Relaxed structures: F-43m ZnTe(110) on Fm-3m CaO(100)

4 cells of ZnTe(110) on 9 of CaO(100), with [1-11] along [011]; the film is strained by +2.3% and −3.5% in the plane and +0.3% along its normal. The learned potential PET-MAD placed the film on the substrate, for up to three pairs of terminations. DFT then relaxed up to 6 Å on each side of the interface, with the rest of the substrate held and the rest of the film rigid, and the same atoms of each slab alone.

The strained slab of F-43m ZnTe(110) alone (36 Te and 36 Zn atoms), relaxed in r2SCAN+rVV10:
72
Lattice="-10.1675 0 0 -3.3892 -10.1675 0 0 0 30.72" pbc="T T F"
Te -12.417 -9.273 6.545
Te -9.026 -6.732 6.544
Te -5.639 -4.19 6.544
Te -2.249 -1.648 6.545
Zn -4.682 -9.552 7.29
Zn -11.459 -7.012 7.292
Zn -8.072 -4.468 7.291
Zn -4.681 -1.929 7.29
Zn -8.335 -7.862 8.814
Zn -4.947 -5.32 8.814
Zn -1.558 -2.779 8.815
Zn -8.337 -0.236 8.814
Te -5.729 -7.86 8.928
Te -2.342 -5.319 8.929
Te -9.122 -2.775 8.928
Te -5.732 -0.234 8.927
Te -12.497 -9.147 11.031
Te -9.107 -6.603 11.031
Te -5.718 -4.061 11.031
Te -2.329 -1.52 11.03
Zn -4.932 -9.159 11.077
Zn -11.71 -6.618 11.078
Zn -8.322 -4.075 11.077
Zn -4.932 -1.534 11.077
Zn -8.331 -7.874 13.203
Te -5.73 -7.858 13.203
Zn -4.942 -5.332 13.203
Te -2.341 -5.316 13.203
Te -9.119 -2.774 13.203
Zn -1.552 -2.79 13.203
Zn -8.331 -0.248 13.203
Te -5.73 -0.232 13.203
Te -12.508 -9.129 15.36
Zn -4.942 -9.145 15.361
Zn -11.72 -6.603 15.361
Te -9.119 -6.587 15.36
Zn -8.331 -4.061 15.361
Te -5.73 -4.045 15.36
Zn -4.942 -1.519 15.361
Te -2.341 -1.503 15.36
Zn -8.331 -7.874 17.519
Te -5.73 -7.858 17.518
Zn -4.942 -5.332 17.519
Te -2.341 -5.316 17.518
Te -9.119 -2.774 17.518
Zn -1.552 -2.79 17.519
Zn -8.331 -0.248 17.519
Te -5.73 -0.232 17.518
Zn -4.933 -9.156 19.644
Zn -11.712 -6.614 19.644
Zn -8.323 -4.072 19.644
Zn -4.933 -1.53 19.644
Te -12.497 -9.142 19.689
Te -9.107 -6.6 19.689
Te -5.718 -4.058 19.689
Te -2.329 -1.516 19.689
Te -5.734 -7.855 21.792
Te -2.345 -5.313 21.792
Te -9.124 -2.771 21.792
Te -5.734 -0.229 21.792
Zn -8.339 -7.858 21.907
Zn -4.95 -5.316 21.907
Zn -1.561 -2.775 21.907
Zn -8.339 -0.233 21.907
Zn -4.686 -9.547 23.429
Zn -11.464 -7.005 23.429
Zn -8.075 -4.463 23.429
Zn -4.686 -1.921 23.429
Te -12.418 -9.269 24.176
Te -9.029 -6.727 24.176
Te -5.64 -4.185 24.176
Te -2.251 -1.643 24.176
